Relaxed surfaces of Eu2OsH5 (I4mm)

Miller indices refer to the conventional cell with roughly a = 5.2 Å, c = 7.5 Å. A slab's termination, or an adsorbate's site, needn't be the most stable one. Unless it was free, the lattice is the bulk crystal's, which may come from another functional.

A (101) slab (8 Eu, 20 H and 4 Os atoms), relaxed in RPBE with the first 16 atoms held:
32
Lattice="5.3399 0 0 -0.0715 9.1941 0 0 0 21.9801" pbc="T T F"
H 5.254 1.428 6.513
Eu 4.053 3.776 6.508
H 1.353 3.928 6.515
H 2.549 6.025 6.513
Eu 1.347 8.373 6.508
H 3.987 8.525 6.515
Os 4.071 0.714 7.57
Os 1.365 5.311 7.57
H 2.808 0.019 8.548
H 5.281 0.02 8.546
H 0.102 4.616 8.548
H 2.576 4.617 8.546
H 4.03 2.153 8.55
H 1.324 6.75 8.55
Eu 1.393 2.242 8.653
Eu 4.027 6.839 8.653
Eu 4.094 0.696 10.837
Eu 1.388 5.293 10.837
H 1.406 0.798 10.873
H 2.631 2.955 10.871
H 4.04 5.395 10.873
H 5.266 7.552 10.871
Os 1.42 2.218 11.888
Os 4.054 6.815 11.888
H 0.176 1.526 12.893
H 1.38 3.645 12.886
Eu 4.089 3.741 12.904
H 2.81 6.124 12.893
H 4.014 8.242 12.886
Eu 1.383 8.338 12.904
H 2.591 1.547 12.956
H 5.226 6.145 12.956

A (101) slab with H added as an adsorbate (8 Eu, 21 H and 4 Os atoms, net moment 0.1 μB), relaxed in RPBE with the first 16 atoms held:
33
Lattice="5.3399 0 0 -0.0715 9.1941 0 0 0 21.9801" pbc="T T F"
H 5.254 1.428 6.513
Eu 4.053 3.776 6.508
H 1.353 3.928 6.515
H 2.549 6.025 6.513
Eu 1.347 8.373 6.508
H 3.987 8.525 6.515
Os 4.071 0.714 7.57
Os 1.365 5.311 7.57
H 2.808 0.019 8.548
H 5.281 0.02 8.546
H 0.102 4.616 8.548
H 2.576 4.617 8.546
H 4.03 2.153 8.55
H 1.324 6.75 8.55
Eu 1.393 2.242 8.653
Eu 4.027 6.839 8.653
Eu 4.061 0.644 10.84
Eu 1.405 5.363 10.83
H 1.416 0.793 10.938
H 0.169 2.944 10.94
H 2.653 2.949 10.929
H 4.048 5.399 10.893
H 5.269 7.556 10.893
Os 1.416 2.23 11.925
Os 4.067 6.811 11.919
H 1.415 3.635 12.947
Eu 4.088 3.786 12.945
H 2.822 6.119 12.921
H 4.023 8.242 12.912
Eu 1.392 8.307 12.947
H 0.206 1.523 12.951
H 2.635 1.532 12.95
H 5.259 6.131 12.995

A (101) slab with H added as an adsorbate (8 Eu, 21 H and 4 Os atoms, net moment 0.2 μB), relaxed in RPBE with the first 16 atoms held:
33
Lattice="5.3399 0 0 -0.0715 9.1941 0 0 0 21.9801" pbc="T T F"
H 2.575 1.555 6.516
H 5.21 6.152 6.516
H 0.161 1.534 6.584
H 1.369 3.654 6.587
Eu 4.079 3.747 6.575
H 2.795 6.131 6.584
Eu 1.373 8.344 6.575
H 4.003 8.251 6.587
Os 1.407 2.226 7.585
Os 4.041 6.823 7.585
H 1.396 0.818 8.603
H 2.616 2.953 8.601
H 4.03 5.415 8.603
H 5.251 7.55 8.601
Eu 4.098 0.691 8.653
Eu 1.393 5.289 8.653
Eu 1.389 2.231 10.82
Eu 4.007 6.863 10.841
H 2.797 0.008 10.928
H 5.308 0.002 10.927
H 4.032 2.165 10.918
H 0.115 4.596 10.946
H 2.6 4.603 10.962
H 1.347 6.756 10.958
Os 4.066 0.718 11.892
Os 1.347 5.319 11.946
H 5.249 1.44 12.947
Eu 4.007 3.727 12.979
H 1.346 3.909 12.963
H 0.129 6.015 12.968
H 2.554 6.023 12.979
Eu 1.339 8.452 12.991
H 3.975 8.533 12.955

A (101) slab with OH added as an adsorbate (8 Eu, 21 H, 1 O and 4 Os atoms), relaxed in RPBE with the first 16 atoms held:
34
Lattice="5.3399 0 0 -0.0715 9.1941 0 0 0 21.9801" pbc="T T F"
H 2.575 1.555 6.516
H 5.21 6.152 6.516
H 0.161 1.534 6.584
H 1.369 3.654 6.587
Eu 4.079 3.747 6.575
H 2.795 6.131 6.584
Eu 1.373 8.344 6.575
H 4.003 8.251 6.587
Os 1.407 2.226 7.585
Os 4.041 6.823 7.585
H 1.396 0.818 8.603
H 2.616 2.953 8.601
H 4.03 5.415 8.603
H 5.251 7.55 8.601
Eu 4.098 0.691 8.653
Eu 1.393 5.289 8.653
H 5.252 0.046 10.797
Eu 1.349 2.316 10.783
H 1.416 6.686 10.915
Eu 4.06 6.798 10.865
H 4.048 2.144 11.05
H 0.134 4.563 11.004
H 2.632 4.556 10.989
H 2.847 0 11.063
Os 1.389 5.329 11.947
Os 4.21 0.656 11.952
H 0.147 1.374 12.852
H 4.235 8.408 12.905
H 0.183 6.011 12.992
H 2.605 6.013 12.992
Eu 1.469 8.444 13.04
Eu 3.937 3.733 13.066
O 2.91 1.407 13.716
H 3.489 1.108 14.438

A (101) slab with OH added as an adsorbate (8 Eu, 21 H, 1 O and 4 Os atoms, net moment 0.3 μB), relaxed in RPBE with the first 16 atoms held:
34
Lattice="5.3399 0 0 -0.0715 9.1941 0 0 0 21.9801" pbc="T T F"
H 2.575 1.555 6.516
H 5.21 6.152 6.516
H 0.161 1.534 6.584
H 1.369 3.654 6.587
Eu 4.079 3.747 6.575
H 2.795 6.131 6.584
Eu 1.373 8.344 6.575
H 4.003 8.251 6.587
Os 1.407 2.226 7.585
Os 4.041 6.823 7.585
H 1.396 0.818 8.603
H 2.616 2.953 8.601
H 4.03 5.415 8.603
H 5.251 7.55 8.601
Eu 4.098 0.691 8.653
Eu 1.393 5.289 8.653
H 5.251 0.045 10.805
Eu 1.34 2.306 10.788
Eu 4.06 6.788 10.843
H 2.589 4.6 10.925
H 2.837 0.008 11.044
H 0.085 4.598 10.965
H 1.368 6.763 10.955
H 4.029 2.161 11.065
Os 4.193 0.657 11.946
Os 1.374 5.299 11.911
H 0.122 1.36 12.874
H 4.216 8.391 12.876
H 1.279 3.933 12.975
H 2.567 6.009 12.967
Eu 1.446 8.406 13.02
Eu 3.93 3.74 13.065
O 2.882 1.409 13.697
H 3.456 1.101 14.419

A (101) slab (12 Eu, 30 H and 6 Os atoms), relaxed in r2SCAN with the first 16 atoms held:
48
Lattice="5.2594 0 0 -0.0671 9.0562 0 0 0 26.1635" pbc="T T F"
Eu 3.967 3.735 12.011
Eu 1.304 8.263 12.011
H 5.178 1.441 12.054
H 1.304 3.85 12.053
H 2.515 5.969 12.054
H 3.9 8.378 12.053
Os 3.985 0.716 13.069
Os 1.322 5.245 13.069
H 5.202 0.019 14.048
H 2.539 4.547 14.048
H 2.753 0.015 14.053
H 3.967 2.132 14.057
H 0.09 4.543 14.053
H 1.304 6.66 14.057
Eu 1.371 2.208 14.152
Eu 3.967 6.736 14.152
Eu 1.328 2.235 7.736
Eu 3.924 6.763 7.736
H 3.939 2.377 7.765
H 5.174 4.461 7.796
H 1.275 6.905 7.765
H 2.511 8.99 7.796
Os 3.951 3.765 8.793
Os 1.287 8.293 8.793
H 2.67 3.077 9.734
H 0.006 7.605 9.734
H 1.321 0.668 9.766
H 5.133 3.064 9.785
H 3.917 5.196 9.766
H 2.47 7.592 9.785
Eu 3.964 0.745 9.877
Eu 1.3 5.273 9.877
Eu 4.031 0.687 16.302
H 1.379 0.777 16.333
H 2.585 2.917 16.326
Eu 1.368 5.216 16.302
H 3.975 5.305 16.333
H 5.181 7.445 16.326
Os 1.384 2.187 17.335
Os 3.98 6.715 17.335
H 0.153 1.491 18.33
H 1.349 3.608 18.318
H 2.749 6.02 18.33
H 3.945 8.137 18.318
H 2.568 1.513 18.367
Eu 4.017 3.685 18.354
H 5.165 6.041 18.367
Eu 1.353 8.213 18.354

A (112) slab (8 Eu, 20 H and 4 Os atoms, net moment 0.5 μB), relaxed in r2SCAN with the first 13 atoms held:
32
Lattice="5.2594 0 0 0 7.3728 0 0 0 25.8044" pbc="T T F"
Os 1.456 0 11.607
H 1.438 1.726 11.589
Eu 4.101 1.843 11.622
Eu 4.101 5.53 11.622
H 1.438 5.647 11.589
H 0.224 0 12.815
H 2.673 0 12.809
H 0.053 3.686 12.989
H 4.101 1.961 14.218
Os 4.119 3.686 14.236
H 4.101 5.412 14.218
Eu 1.505 1.843 14.251
Eu 1.505 5.53 14.251
H 0.013 3.686 7.864
Eu 1.439 1.93 9.047
H 4.064 1.96 9.024
Eu 1.439 5.443 9.047
H 4.064 5.413 9.024
Os 4.088 3.686 9.113
H 0.016 3.686 10.307
H 2.813 3.686 10.294
H 2.646 0 10.35
H 2.746 0 15.496
H 0.051 3.686 15.466
H 2.889 3.686 15.452
Os 1.512 0 16.717
H 1.498 1.73 16.773
Eu 4.151 1.719 16.821
H 1.498 5.643 16.773
Eu 4.151 5.653 16.821
H 0.312 0 17.951
H 2.658 0 17.967

A (100) slab (16 Eu, 40 H and 8 Os atoms), relaxed in r2SCAN:
64
Lattice="7.4852 0 0 0 10.4391 0 0 0 25.7325" pbc="T T F"
H 1.792 1.172 7.861
H 1.843 4.017 7.86
H 1.792 6.391 7.861
H 1.843 9.237 7.86
Eu 0.118 2.621 8.994
Eu 3.601 2.587 9.009
H 3.538 5.216 9.012
Eu 0.118 7.84 8.994
Eu 3.601 7.806 9.009
H 3.538 10.435 9.012
Os 1.855 5.204 9.102
Os 1.855 10.423 9.102
H 5.587 1.373 10.243
H 5.58 3.809 10.249
H 5.587 6.592 10.243
H 5.58 9.029 10.249
H 1.832 1.243 10.299
H 1.868 3.95 10.302
H 1.832 6.463 10.299
H 1.868 9.17 10.302
Os 5.61 2.589 11.477
H 7.33 2.594 11.51
Os 5.61 7.808 11.477
H 7.33 7.813 11.51
Eu 0.005 5.206 11.62
Eu 3.759 5.195 11.571
Eu 0.005 10.425 11.62
Eu 3.759 10.415 11.571
H 5.575 1.39 12.718
H 5.576 3.784 12.72
H 5.575 6.61 12.718
H 5.576 9.003 12.72
H 1.832 1.176 13.015
H 1.833 4.003 13.013
H 1.832 6.396 13.015
H 1.833 9.222 13.013
Eu 3.748 2.58 14.112
Eu 3.748 7.8 14.112
Eu 0.017 2.591 14.161
H 3.588 5.192 14.222
Eu 0.017 7.811 14.161
H 3.588 10.412 14.222
Os 1.868 5.197 14.255
Os 1.868 10.417 14.255
H 5.574 1.323 15.434
H 5.611 3.836 15.43
H 5.574 6.543 15.434
H 5.611 9.055 15.43
H 1.845 1.194 15.489
H 1.838 3.977 15.483
H 1.845 6.414 15.489
H 1.838 9.196 15.483
Os 5.597 2.582 16.631
Os 5.597 7.802 16.631
H 7.28 2.57 16.721
Eu 3.861 5.165 16.738
Eu 7.344 5.199 16.724
H 7.28 7.79 16.721
Eu 3.861 10.385 16.738
Eu 7.344 10.419 16.724
H 5.535 1.395 17.872
H 5.585 3.769 17.873
H 5.535 6.614 17.872
H 5.585 8.989 17.873
